Relaxed crystal structures

GdSc23Te12S24 (Pmm2), relaxed in r2SCAN+rVV10:
{"group": "Pmm2", "cell": {"a": 11.729, "b": 10.188, "c": 12.578}, "sites": [["Gd", "1a", 0, 0, 0.1656], ["Sc", "1b", 0, 0.5, 0.1728], ["Sc", "2e", 0.3359, 0, 0.1704], ["Sc", "2f", 0.3336, 0.5, 0.1702], ["Sc", "1a", 0, 0, 0.8273], ["Sc", "1b", 0, 0.5, 0.8299], ["Sc", "2e", 0.3356, 0, 0.8238], ["Sc", "2f", 0.333, 0.5, 0.8298], ["Sc", "2h", 0.5, 0.2506, 0.329], ["Sc", "4i", 0.1694, 0.2509, 0.3316], ["Sc", "2h", 0.5, 0.2513, 0.6707], ["Sc", "4i", 0.1664, 0.2504, 0.6703], ["Te", "2g", 0, 0.2491, 0.5003], ["Te", "4i", 0.3344, 0.2574, 0.5006], ["Te", "1c", 0.5, 0, -0.0024], ["Te", "1d", 0.5, 0.5, -0.0005], ["Te", "2e", 0.1739, 0, 0.9928], ["Te", "2f", 0.1663, 0.5, 0.0005], ["S", "1c", 0.5, 0, 0.305], ["S", "1d", 0.5, 0.5, 0.3032], ["S", "2e", 0.176, 0, 0.3087], ["S", "2f", 0.169, 0.5, 0.3049], ["S", "1c", 0.5, 0, 0.6899], ["S", "1d", 0.5, 0.5, 0.6973], ["S", "2e", 0.1665, 0, 0.6932], ["S", "2f", 0.1662, 0.5, 0.6967], ["S", "2g", 0, 0.257, 0.2017], ["S", "4i", 0.3339, 0.2502, 0.1958], ["S", "2g", 0, 0.2498, 0.8037], ["S", "4i", 0.3334, 0.2501, 0.8031]]}

Sc23CmTe12S24 (Pmm2), relaxed in r2SCAN+rVV10:
{"group": "Pmm2", "cell": {"a": 11.735, "b": 10.191, "c": 12.586}, "sites": [["Cm", "1a", 0, 0, 0.1652], ["Sc", "1b", 0, 0.5, 0.1731], ["Sc", "2e", 0.3363, 0, 0.1704], ["Sc", "2f", 0.3336, 0.5, 0.1702], ["Sc", "1a", 0, 0, 0.827], ["Sc", "1b", 0, 0.5, 0.83], ["Sc", "2e", 0.3359, 0, 0.8231], ["Sc", "2f", 0.333, 0.5, 0.8299], ["Sc", "2h", 0.5, 0.2507, 0.329], ["Sc", "4i", 0.1698, 0.2511, 0.332], ["Sc", "2h", 0.5, 0.2514, 0.6707], ["Sc", "4i", 0.1664, 0.2504, 0.6702], ["Te", "2g", 0, 0.2491, 0.5003], ["Te", "4i", 0.3345, 0.2579, 0.5007], ["Te", "1c", 0.5, 0, 0.9972], ["Te", "1d", 0.5, 0.5, 0.9995], ["Te", "2e", 0.1749, 0, 0.9918], ["Te", "2f", 0.1662, 0.5, 0.0006], ["S", "1c", 0.5, 0, 0.305], ["S", "1d", 0.5, 0.5, 0.303], ["S", "2e", 0.1771, 0, 0.3091], ["S", "2f", 0.1694, 0.5, 0.3049], ["S", "1c", 0.5, 0, 0.6892], ["S", "1d", 0.5, 0.5, 0.6976], ["S", "2e", 0.1664, 0, 0.693], ["S", "2f", 0.1662, 0.5, 0.6969], ["S", "2g", 0, 0.2579, 0.2028], ["S", "4i", 0.3339, 0.2502, 0.1959], ["S", "2g", 0, 0.2497, 0.8036], ["S", "4i", 0.3334, 0.2501, 0.8028]]}

EuSc22HfTe12S24 (Pmm2), relaxed in r2SCAN+rVV10:
{"group": "Pmm2", "cell": {"a": 11.737, "b": 10.203, "c": 12.577}, "sites": [["Eu", "1a", 0, 0, 0.1654], ["Hf", "1b", 0, 0.5, 0.1758], ["Sc", "2e", 0.3352, 0, 0.1697], ["Sc", "2f", 0.335, 0.5, 0.1707], ["Sc", "1a", 0, 0, 0.8289], ["Sc", "1b", 0, 0.5, 0.8276], ["Sc", "2e", 0.3358, 0, 0.8232], ["Sc", "2f", 0.3336, 0.5, 0.8288], ["Sc", "2h", 0.5, 0.2496, 0.3287], ["Sc", "4i", 0.1705, 0.2472, 0.3325], ["Sc", "2h", 0.5, 0.2509, 0.6707], ["Sc", "4i", 0.1664, 0.2496, 0.6703], ["Te", "2g", 0, 0.2488, 0.5003], ["Te", "4i", 0.3348, 0.265, 0.5008], ["Te", "1c", 0.5, 0, 0.9969], ["Te", "1d", 0.5, 0.5, 0.9995], ["Te", "2e", 0.1765, 0, 0.9901], ["Te", "2f", 0.1641, 0.5, 0.0028], ["S", "1c", 0.5, 0, 0.3049], ["S", "1d", 0.5, 0.5, 0.303], ["S", "2e", 0.1816, 0, 0.3127], ["S", "2f", 0.1672, 0.5, 0.3047], ["S", "1c", 0.5, 0, 0.6877], ["S", "1d", 0.5, 0.5, 0.698], ["S", "2e", 0.1664, 0, 0.6922], ["S", "2f", 0.1664, 0.5, 0.697], ["S", "2g", 0, 0.2608, 0.2031], ["S", "4i", 0.3338, 0.2509, 0.1955], ["S", "2g", 0, 0.2503, 0.8037], ["S", "4i", 0.3335, 0.2508, 0.8029]]}

EuSc22HfTe12S24 (Pmm2), relaxed in r2SCANh:
{"group": "Pmm2", "cell": {"a": 11.802, "b": 10.212, "c": 12.689}, "sites": [["Eu", "1a", 0, 0, 0.1626], ["Hf", "1b", 0, 0.5, 0.1747], ["Sc", "2e", 0.3352, 0, 0.1681], ["Sc", "2f", 0.3351, 0.5, 0.1695], ["Sc", "1a", 0, 0, 0.8298], ["Sc", "1b", 0, 0.5, 0.8286], ["Sc", "2e", 0.3359, 0, 0.8242], ["Sc", "2f", 0.3338, 0.5, 0.8294], ["Sc", "2h", 0.5, 0.2495, 0.3295], ["Sc", "4i", 0.1709, 0.2469, 0.3339], ["Sc", "2h", 0.5, 0.2508, 0.6692], ["Sc", "4i", 0.1664, 0.2495, 0.669], ["Te", "2g", 0, 0.2494, 0.5005], ["Te", "4i", 0.3349, 0.2624, 0.5007], ["Te", "1c", 0.5, 0, 0.9966], ["Te", "1d", 0.5, 0.5, 0.9992], ["Te", "2e", 0.1773, 0, 0.9888], ["Te", "2f", 0.1637, 0.5, 0.0031], ["S", "1c", 0.5, 0, 0.301], ["S", "1d", 0.5, 0.5, 0.3001], ["S", "2e", 0.1825, 0, 0.3097], ["S", "2f", 0.168, 0.5, 0.3017], ["S", "1c", 0.5, 0, 0.6906], ["S", "1d", 0.5, 0.5, 0.7003], ["S", "2e", 0.1663, 0, 0.6949], ["S", "2f", 0.1664, 0.5, 0.6999], ["S", "2g", 0, 0.2618, 0.2075], ["S", "4i", 0.3339, 0.251, 0.1983], ["S", "2g", 0, 0.2503, 0.8006], ["S", "4i", 0.3336, 0.251, 0.7996]]}

GdSc22AlTe12S24 (Pmm2), relaxed in r2SCAN+rVV10:
{"group": "Pmm2", "cell": {"a": 11.703, "b": 10.159, "c": 12.559}, "sites": [["Gd", "1a", 0, 0, 0.163], ["Al", "1b", 0, 0.5, 0.1836], ["Sc", "2e", 0.3359, 0, 0.1702], ["Sc", "2f", 0.3319, 0.5, 0.1698], ["Sc", "1a", 0, 0, 0.8265], ["Sc", "1b", 0, 0.5, 0.8308], ["Sc", "2e", 0.336, 0, 0.8229], ["Sc", "2f", 0.3312, 0.5, 0.8341], ["Sc", "2h", 0.5, 0.251, 0.3291], ["Sc", "4i", 0.168, 0.2503, 0.3311], ["Sc", "2h", 0.5, 0.2526, 0.6707], ["Sc", "4i", 0.1666, 0.2506, 0.6706], ["Te", "2g", 0, 0.2447, 0.5002], ["Te", "4i", 0.3336, 0.264, 0.5001], ["Te", "1c", 0.5, 0, 0.9977], ["Te", "1d", 0.5, 0.5, 0.0014], ["Te", "2e", 0.1746, 0, 0.9918], ["Te", "2f", 0.1609, 0.5, 0.0054], ["S", "1c", 0.5, 0, 0.3058], ["S", "1d", 0.5, 0.5, 0.3021], ["S", "2e", 0.1739, 0, 0.3078], ["S", "2f", 0.1592, 0.5, 0.3017], ["S", "1c", 0.5, 0, 0.6878], ["S", "1d", 0.5, 0.5, 0.7012], ["S", "2e", 0.1671, 0, 0.6922], ["S", "2f", 0.1665, 0.5, 0.6983], ["S", "2g", 0, 0.2639, 0.1964], ["S", "4i", 0.3334, 0.2502, 0.196], ["S", "2g", 0, 0.2493, 0.8038], ["S", "4i", 0.3335, 0.2501, 0.8038]]}

GdSc22CrTe12S24 (Pmm2), relaxed in r2SCAN+rVV10:
{"group": "Pmm2", "cell": {"a": 11.691, "b": 10.16, "c": 12.541}, "sites": [["Gd", "1a", 0, 0, 0.1643], ["Cr", "1b", 0, 0.5, 0.1756], ["Sc", "2e", 0.3357, 0, 0.1707], ["Sc", "2f", 0.3309, 0.5, 0.1707], ["Sc", "1a", 0, 0, 0.8266], ["Sc", "1b", 0, 0.5, 0.8311], ["Sc", "2e", 0.336, 0, 0.8231], ["Sc", "2f", 0.332, 0.5, 0.8335], ["Sc", "2h", 0.5, 0.2512, 0.3289], ["Sc", "4i", 0.167, 0.2515, 0.3297], ["Sc", "2h", 0.5, 0.2521, 0.67], ["Sc", "4i", 0.1666, 0.2506, 0.6705], ["Te", "2g", 0, 0.2471, 0.5], ["Te", "4i", 0.3333, 0.2651, 0.4997], ["Te", "1c", 0.5, 0, 0.9978], ["Te", "1d", 0.5, 0.5, 0.0014], ["Te", "2e", 0.1744, 0, 0.9921], ["Te", "2f", 0.1596, 0.5, 0.0067], ["S", "1c", 0.5, 0, 0.3063], ["S", "1d", 0.5, 0.5, 0.3024], ["S", "2e", 0.1743, 0, 0.3088], ["S", "2f", 0.159, 0.5, 0.3015], ["S", "1c", 0.5, 0, 0.6875], ["S", "1d", 0.5, 0.5, 0.7009], ["S", "2e", 0.1671, 0, 0.6918], ["S", "2f", 0.1667, 0.5, 0.6985], ["S", "2g", 0, 0.2634, 0.1956], ["S", "4i", 0.3334, 0.2503, 0.1953], ["S", "2g", 0, 0.2494, 0.8041], ["S", "4i", 0.3337, 0.2502, 0.804]]}

GdMnSc30Te16S32 (Pmm2), relaxed in r2SCAN+rVV10:
{"group": "Pmm2", "cell": {"a": 15.574, "b": 10.184, "c": 12.555}, "sites": [["Gd", "1a", 0, 0, 0.166], ["Mn", "1b", 0, 0.5, 0.1725], ["Sc", "2e", 0.252, 0, 0.1717], ["Sc", "2f", 0.2473, 0.5, 0.1732], ["Sc", "1c", 0.5, 0, 0.1698], ["Sc", "1d", 0.5, 0.5, 0.1703], ["Sc", "1a", 0, 0, 0.8277], ["Sc", "1b", 0, 0.5, 0.8296], ["Sc", "2e", 0.2521, 0, 0.8243], ["Sc", "2f", 0.2506, 0.5, 0.8293], ["Sc", "1c", 0.5, 0, 0.8283], ["Sc", "1d", 0.5, 0.5, 0.8307], ["Sc", "4i", 0.1251, 0.2503, 0.33], ["Sc", "4i", 0.3751, 0.2506, 0.3286], ["Sc", "4i", 0.125, 0.2501, 0.6706], ["Sc", "4i", 0.3753, 0.2505, 0.6702], ["Te", "2g", 0, 0.2475, 0.5011], ["Te", "4i", 0.2505, 0.262, 0.5003], ["Te", "2h", 0.5, 0.2544, 0.4996], ["Te", "2e", 0.1309, 0, 0.9928], ["Te", "2f", 0.1193, 0.5, 0.0066], ["Te", "2e", 0.3755, 0, 0.9987], ["Te", "2f", 0.3734, 0.5, 0.0002], ["S", "2e", 0.1324, 0, 0.3102], ["S", "2f", 0.1217, 0.5, 0.3031], ["S", "2e", 0.3761, 0, 0.3055], ["S", "2f", 0.3753, 0.5, 0.3034], ["S", "2e", 0.1254, 0, 0.693], ["S", "2f", 0.1251, 0.5, 0.6977], ["S", "2e", 0.3767, 0, 0.6915], ["S", "2f", 0.3748, 0.5, 0.6972], ["S", "2g", 0, 0.2574, 0.2], ["S", "4i", 0.2503, 0.2502, 0.1954], ["S", "2h", 0.5, 0.2501, 0.1948], ["S", "2g", 0, 0.2496, 0.8043], ["S", "4i", 0.2505, 0.2505, 0.8041], ["S", "2h", 0.5, 0.2501, 0.8043]]}

GdSc22TiTe12S24 (Pm), relaxed in r2SCAN+rVV10:
{"group": "Pm", "cell": {"a": 11.707, "b": 10.182, "c": 12.549, "beta": 89.95}, "sites": [["Gd", "1a", 0.0018, 0, 0.1655], ["Ti", "1a", 0.3386, 0, 0.1758], ["Sc", "1a", 0.664, 0, 0.1717], ["Sc", "1b", 0, 0.5, 0.1726], ["Sc", "1b", 0.3337, 0.5, 0.1696], ["Sc", "1b", 0.6662, 0.5, 0.1707], ["Sc", "1a", 0.0016, 0, 0.8301], ["Sc", "1b", 0, 0.5, 0.8295], ["Sc", "1a", 0.3343, 0, 0.8244], ["Sc", "1a", 0.6643, 0, 0.8255], ["Sc", "1b", 0.3328, 0.5, 0.8293], ["Sc", "1b", 0.6672, 0.5, 0.8295], ["Sc", "2c", 0.4983, 0.2501, 0.3268], ["Sc", "2c", 0.1709, 0.2518, 0.3306], ["Sc", "2c", 0.8306, 0.2507, 0.3316], ["Sc", "2c", 0.5003, 0.2511, 0.6711], ["Sc", "2c", 0.1663, 0.2503, 0.6706], ["Sc", "2c", 0.8334, 0.2499, 0.6702], ["Te", "2c", 0.0007, 0.2433, 0.4998], ["Te", "2c", 0.3346, 0.2541, 0.5004], ["Te", "2c", 0.6652, 0.2562, 0.5003], ["Te", "1a", 0.4952, 0, 0.0031], ["Te", "1b", 0.5, 0.5, 0.9993], ["Te", "1a", 0.1769, 0, 0.9955], ["Te", "1a", 0.8257, 0, 0.9943], ["Te", "1b", 0.1659, 0.5, 0], ["Te", "1b", 0.8337, 0.5, 0.0006], ["S", "1a", 0.4978, 0, 0.3049], ["S", "1b", 0.4995, 0.5, 0.3034], ["S", "1a", 0.1826, 0, 0.3059], ["S", "1a", 0.8245, 0, 0.3089], ["S", "1b", 0.1696, 0.5, 0.3053], ["S", "1b", 0.8312, 0.5, 0.3056], ["S", "1a", 0.5004, 0, 0.6915], ["S", "1b", 0.5002, 0.5, 0.6965], ["S", "1a", 0.1662, 0, 0.694], ["S", "1a", 0.8334, 0, 0.6955], ["S", "1b", 0.1662, 0.5, 0.6953], ["S", "1b", 0.8337, 0.5, 0.6956], ["S", "2c", 0.0007, 0.2569, 0.2015], ["S", "2c", 0.3334, 0.2478, 0.1931], ["S", "2c", 0.6662, 0.2501, 0.195], ["S", "2c", -0.0001, 0.2498, 0.8042], ["S", "2c", 0.3333, 0.2502, 0.8036], ["S", "2c", 0.6665, 0.2499, 0.8043]]}

GdFeSc30Te16S32 (Pmm2), relaxed in r2SCAN+rVV10:
{"group": "Pmm2", "cell": {"a": 15.601, "b": 10.163, "c": 12.55}, "sites": [["Gd", "1a", 0, 0, 0.1654], ["Fe", "1b", 0, 0.5, 0.1748], ["Sc", "2e", 0.252, 0, 0.1711], ["Sc", "2f", 0.2489, 0.5, 0.1714], ["Sc", "1c", 0.5, 0, 0.1694], ["Sc", "1d", 0.5, 0.5, 0.1701], ["Sc", "1a", 0, 0, 0.8271], ["Sc", "1b", 0, 0.5, 0.8297], ["Sc", "2e", 0.2521, 0, 0.8239], ["Sc", "2f", 0.2492, 0.5, 0.8315], ["Sc", "1c", 0.5, 0, 0.8281], ["Sc", "1d", 0.5, 0.5, 0.8304], ["Sc", "4i", 0.1259, 0.2514, 0.3303], ["Sc", "4i", 0.3752, 0.2505, 0.3288], ["Sc", "4i", 0.1251, 0.2503, 0.6703], ["Sc", "4i", 0.3754, 0.2511, 0.6704], ["Te", "2g", 0, 0.2497, 0.5002], ["Te", "4i", 0.2506, 0.2599, 0.5001], ["Te", "2h", 0.5, 0.254, 0.4995], ["Te", "2e", 0.1307, 0, 0.9926], ["Te", "2f", 0.1205, 0.5, 0.0055], ["Te", "2e", 0.3754, 0, 0.9985], ["Te", "2f", 0.3742, 0.5, 0.0004], ["S", "2e", 0.1313, 0, 0.3091], ["S", "2f", 0.1225, 0.5, 0.3023], ["S", "2e", 0.376, 0, 0.3049], ["S", "2f", 0.3753, 0.5, 0.3034], ["S", "2e", 0.1252, 0, 0.6927], ["S", "2f", 0.1249, 0.5, 0.6974], ["S", "2e", 0.3767, 0, 0.6916], ["S", "2f", 0.3745, 0.5, 0.6979], ["S", "2g", 0, 0.2623, 0.1981], ["S", "4i", 0.2503, 0.2502, 0.1954], ["S", "2h", 0.5, 0.25, 0.195], ["S", "2g", 0, 0.2496, 0.804], ["S", "4i", 0.2503, 0.2502, 0.8038], ["S", "2h", 0.5, 0.2501, 0.8043]]}

GdSc23PTe12S23 (Pm), relaxed in r2SCAN+rVV10:
{"group": "Pm", "cell": {"a": 11.729, "b": 10.209, "c": 12.54, "beta": 90.18}, "sites": [["Gd", "1a", 0.0027, 0, 0.1713], ["Sc", "1a", 0.3375, 0, 0.1732], ["Sc", "1a", 0.6659, 0, 0.1717], ["Sc", "1b", 0.0002, 0.5, 0.1731], ["Sc", "1b", 0.3341, 0.5, 0.1708], ["Sc", "1b", 0.6665, 0.5, 0.1706], ["Sc", "1a", -0.0004, 0, 0.8285], ["Sc", "1b", -0.0002, 0.5, 0.83], ["Sc", "1a", 0.3351, 0, 0.826], ["Sc", "1a", 0.665, 0, 0.8253], ["Sc", "1b", 0.3328, 0.5, 0.8293], ["Sc", "1b", 0.6663, 0.5, 0.8292], ["Sc", "2c", 0.5008, 0.2506, 0.3271], ["Sc", "2c", 0.1691, 0.2522, 0.3286], ["Sc", "2c", 0.8308, 0.2513, 0.3322], ["Sc", "2c", 0.5001, 0.2503, 0.6716], ["Sc", "2c", 0.1646, 0.2501, 0.6714], ["Sc", "2c", 0.8335, 0.2507, 0.6704], ["Te", "2c", -0.0008, 0.2597, 0.5011], ["Te", "2c", 0.3325, 0.2363, 0.499], ["Te", "2c", 0.6646, 0.2592, 0.501], ["Te", "1a", 0.5011, 0, -0.002], ["Te", "1b", 0.5002, 0.5, 0.9991], ["Te", "1a", 0.1735, 0, 0.9951], ["Te", "1a", 0.8285, 0, 0.9955], ["Te", "1b", 0.1664, 0.5, 0.0003], ["Te", "1b", 0.8332, 0.5, 0.0003], ["S", "1a", 0.503, 0, 0.3065], ["S", "1b", 0.5002, 0.5, 0.3053], ["P", "1a", 0.1781, 0, 0.321], ["S", "1a", 0.8241, 0, 0.312], ["S", "1b", 0.1697, 0.5, 0.3045], ["S", "1b", 0.8309, 0.5, 0.3052], ["S", "1a", 0.5, 0, 0.6915], ["S", "1b", 0.4981, 0.5, 0.6948], ["S", "1a", 0.1654, 0, 0.6942], ["S", "1a", 0.8335, 0, 0.6938], ["S", "1b", 0.1664, 0.5, 0.6955], ["S", "1b", 0.8329, 0.5, 0.6973], ["S", "2c", -0.0021, 0.2573, 0.2], ["S", "2c", 0.3359, 0.2511, 0.1937], ["S", "2c", 0.6666, 0.2503, 0.195], ["S", "2c", -0.0003, 0.2498, 0.8051], ["S", "2c", 0.3333, 0.2501, 0.8032], ["S", "2c", 0.6664, 0.2501, 0.8037]]}

GdSc23SbTe11S24 (Pm), relaxed in r2SCAN+rVV10:
{"group": "Pm", "cell": {"a": 11.739, "b": 10.187, "c": 12.567, "beta": 90.02}, "sites": [["Gd", "1a", -0.0008, 0, 0.168], ["Sc", "1a", 0.3367, 0, 0.1731], ["Sc", "1a", 0.6639, 0, 0.1686], ["Sc", "1b", -0.0001, 0.5, 0.1729], ["Sc", "1b", 0.3335, 0.5, 0.1703], ["Sc", "1b", 0.6663, 0.5, 0.1698], ["Sc", "1a", -0.0003, 0, 0.8243], ["Sc", "1b", 0.0002, 0.5, 0.8299], ["Sc", "1a", 0.3368, 0, 0.8189], ["Sc", "1a", 0.6645, 0, 0.8253], ["Sc", "1b", 0.3328, 0.5, 0.8296], ["Sc", "1b", 0.6671, 0.5, 0.8301], ["Sc", "2c", 0.5002, 0.2505, 0.3285], ["Sc", "2c", 0.1693, 0.2507, 0.3322], ["Sc", "2c", 0.8302, 0.2508, 0.3312], ["Sc", "2c", 0.5004, 0.2513, 0.6707], ["Sc", "2c", 0.1664, 0.2502, 0.6692], ["Sc", "2c", 0.8334, 0.2501, 0.6706], ["Te", "2c", -0.0007, 0.2529, 0.5002], ["Te", "2c", 0.3349, 0.2609, 0.5004], ["Te", "2c", 0.6657, 0.2614, 0.5005], ["Te", "1a", 0.4992, 0, -0.0028], ["Te", "1b", 0.4996, 0.5, 0.9994], ["Sb", "1a", 0.1759, 0, 0.9914], ["Te", "1a", 0.8272, 0, 0.9928], ["Te", "1b", 0.1663, 0.5, 0.0005], ["Te", "1b", 0.834, 0.5, 0.0005], ["S", "1a", 0.502, 0, 0.3065], ["S", "1b", 0.4999, 0.5, 0.3025], ["S", "1a", 0.1759, 0, 0.3117], ["S", "1a", 0.8224, 0, 0.3096], ["S", "1b", 0.169, 0.5, 0.3047], ["S", "1b", 0.831, 0.5, 0.3043], ["S", "1a", 0.5028, 0, 0.6874], ["S", "1b", 0.4998, 0.5, 0.6979], ["S", "1a", 0.1664, 0, 0.6887], ["S", "1a", 0.8317, 0, 0.6916], ["S", "1b", 0.1662, 0.5, 0.6968], ["S", "1b", 0.834, 0.5, 0.6974], ["S", "2c", 0.0004, 0.2569, 0.2012], ["S", "2c", 0.3331, 0.2499, 0.1951], ["S", "2c", 0.666, 0.2503, 0.1953], ["S", "2c", 0.001, 0.2494, 0.8042], ["S", "2c", 0.3327, 0.2496, 0.8034], ["S", "2c", 0.6666, 0.2502, 0.8033]]}

GdSc30NbTe16S32 (P1), relaxed in r2SCAN+rVV10:
{"group": "P1", "cell": {"a": 15.601, "b": 10.191, "c": 12.527, "alpha": 90.02, "beta": 90.03, "gamma": 90.02}, "sites": [["Gd", "1a", 0.002, 0.0008, 0.1699], ["Nb", "1a", 0.1276, 0.2502, 0.322], ["Sc", "1a", 0.0014, 0.5022, 0.1749], ["Sc", "1a", 0.2512, -0.0017, 0.1732], ["Sc", "1a", 0.7482, 0, 0.1713], ["Sc", "1a", 0.2486, 0.5004, 0.1733], ["Sc", "1a", 0.75, 0.5003, 0.171], ["Sc", "1a", 0.4997, -0.0002, 0.1694], ["Sc", "1a", 0.4996, 0.5001, 0.1699], ["Sc", "1a", 0, 0.0001, 0.8278], ["Sc", "1a", -0.0001, 0.5, 0.8298], ["Sc", "1a", 0.252, 0, 0.8239], ["Sc", "1a", 0.7487, 0.0001, 0.8248], ["Sc", "1a", 0.2499, 0.5, 0.8291], ["Sc", "1a", 0.7505, 0.4999, 0.8295], ["Sc", "1a", 0.4996, 0, 0.8284], ["Sc", "1a", 0.4995, 0.4999, 0.83], ["Sc", "1a", 0.1271, 0.7494, 0.3317], ["Sc", "1a", 0.8725, 0.2512, 0.3325], ["Sc", "1a", 0.8729, 0.7494, 0.3321], ["Sc", "1a", 0.3759, 0.2503, 0.3294], ["Sc", "1a", 0.3754, 0.7495, 0.3292], ["Sc", "1a", 0.6244, 0.2504, 0.3276], ["Sc", "1a", 0.6244, 0.7498, 0.3288], ["Sc", "1a", 0.1248, 0.2502, 0.6702], ["Sc", "1a", 0.125, 0.7497, 0.6712], ["Sc", "1a", 0.8759, 0.2502, 0.6686], ["Sc", "1a", 0.8752, 0.7498, 0.671], ["Sc", "1a", 0.3747, 0.2506, 0.6689], ["Sc", "1a", 0.3754, 0.7492, 0.6711], ["Sc", "1a", 0.6243, 0.2506, 0.6718], ["Sc", "1a", 0.6244, 0.7493, 0.6716], ["Te", "1a", 0.0027, 0.2463, 0.4967], ["Te", "1a", -0.0001, 0.7516, 0.501], ["Te", "1a", 0.2482, 0.2586, 0.4967], ["Te", "1a", 0.2513, 0.7425, 0.5013], ["Te", "1a", 0.7486, 0.2565, 0.5005], ["Te", "1a", 0.7487, 0.7441, 0.5012], ["Te", "1a", 0.4998, 0.2527, 0.4991], ["Te", "1a", 0.5001, 0.7474, 0.4998], ["Te", "1a", 0.1306, 0.006, 0.994], ["Te", "1a", 0.8706, 0.0003, 0.9946], ["Te", "1a", 0.1249, 0.4959, 0.0012], ["Te", "1a", 0.8756, 0.4997, 0.0011], ["Te", "1a", 0.3749, -0.0006, 0.9989], ["Te", "1a", 0.6247, 0.0024, 0.9987], ["Te", "1a", 0.3741, 0.4992, 0.0004], ["Te", "1a", 0.6251, 0.4978, -0.0002], ["S", "1a", 0.1335, -0.0007, 0.3133], ["S", "1a", 0.868, 0.0006, 0.3108], ["S", "1a", 0.1263, 0.5002, 0.3086], ["S", "1a", 0.8735, 0.5001, 0.3067], ["S", "1a", 0.3761, 0.0002, 0.3057], ["S", "1a", 0.6238, 0.0002, 0.3048], ["S", "1a", 0.3752, 0.4995, 0.3046], ["S", "1a", 0.6244, 0.5, 0.3038], ["S", "1a", 0.1251, -0.0001, 0.6931], ["S", "1a", 0.8752, 0.0001, 0.693], ["S", "1a", 0.1246, 0.5, 0.696], ["S", "1a", 0.8754, 0.4999, 0.6955], ["S", "1a", 0.3765, 0, 0.6914], ["S", "1a", 0.6234, 0.0001, 0.6926], ["S", "1a", 0.3751, 0.4999, 0.6957], ["S", "1a", 0.6246, 0.4998, 0.6965], ["S", "1a", 0.0008, 0.2587, 0.2], ["S", "1a", -0.0006, 0.744, 0.2011], ["S", "1a", 0.2494, 0.2495, 0.1938], ["S", "1a", 0.2508, 0.7493, 0.1951], ["S", "1a", 0.7499, 0.2503, 0.1953], ["S", "1a", 0.7495, 0.75, 0.1955], ["S", "1a", 0.4993, 0.25, 0.1944], ["S", "1a", 0.4998, 0.7499, 0.1947], ["S", "1a", -0.0001, 0.2498, 0.8032], ["S", "1a", 0.0001, 0.7503, 0.8054], ["S", "1a", 0.2506, 0.2501, 0.8023], ["S", "1a", 0.2504, 0.7499, 0.8046], ["S", "1a", 0.7506, 0.2501, 0.8026], ["S", "1a", 0.7497, 0.7499, 0.8044], ["S", "1a", 0.4988, 0.25, 0.8038], ["S", "1a", 0.4999, 0.7499, 0.8056]]}

GdSc22AlTe12S24 (Pm), relaxed in r2SCAN+rVV10:
{"group": "Pm", "cell": {"a": 11.716, "b": 10.168, "c": 12.561, "beta": 89.93}, "sites": [["Gd", "1a", 0.0029, 0, 0.1657], ["Al", "1a", 0.3378, 0, 0.1786], ["Sc", "1a", 0.6634, 0, 0.1697], ["Sc", "1b", 0.0002, 0.5, 0.1726], ["Sc", "1b", 0.334, 0.5, 0.1662], ["Sc", "1b", 0.6665, 0.5, 0.1701], ["Sc", "1a", 0.0013, 0, 0.8311], ["Sc", "1b", -0.0005, 0.5, 0.8289], ["Sc", "1a", 0.3351, 0, 0.8241], ["Sc", "1a", 0.6628, 0, 0.8285], ["Sc", "1b", 0.333, 0.5, 0.8289], ["Sc", "1b", 0.6676, 0.5, 0.829], ["Sc", "2c", 0.4991, 0.2513, 0.3286], ["Sc", "2c", 0.1709, 0.2518, 0.3317], ["Sc", "2c", 0.8307, 0.2505, 0.3315], ["Sc", "2c", 0.5002, 0.2512, 0.6712], ["Sc", "2c", 0.1663, 0.2502, 0.6704], ["Sc", "2c", 0.8334, 0.2491, 0.6706], ["Te", "2c", 0.0006, 0.2388, 0.4997], ["Te", "2c", 0.3347, 0.2619, 0.5011], ["Te", "2c", 0.6652, 0.2515, 0.5004], ["Te", "1a", 0.4924, 0, 0.004], ["Te", "1b", 0.5008, 0.5, 0.9983], ["Te", "1a", 0.1779, 0, 0.9957], ["Te", "1a", 0.826, 0, 0.9949], ["Te", "1b", 0.1657, 0.5, -0.0007], ["Te", "1b", 0.8339, 0.5, 0.0006], ["S", "1a", 0.4918, 0, 0.3007], ["S", "1b", 0.4981, 0.5, 0.3015], ["S", "1a", 0.1872, 0, 0.3032], ["S", "1a", 0.8239, 0, 0.3071], ["S", "1b", 0.1712, 0.5, 0.3032], ["S", "1b", 0.8311, 0.5, 0.3057], ["S", "1a", 0.5007, 0, 0.692], ["S", "1b", 0.5009, 0.5, 0.6965], ["S", "1a", 0.1661, 0, 0.6948], ["S", "1a", 0.8324, 0, 0.6973], ["S", "1b", 0.1656, 0.5, 0.6955], ["S", "1b", 0.8339, 0.5, 0.6947], ["S", "2c", 0.0009, 0.257, 0.2022], ["S", "2c", 0.3342, 0.2445, 0.1935], ["S", "2c", 0.666, 0.2502, 0.1959], ["S", "2c", -0.0003, 0.2499, 0.8042], ["S", "2c", 0.3332, 0.2506, 0.8031], ["S", "2c", 0.6665, 0.2501, 0.8042]]}
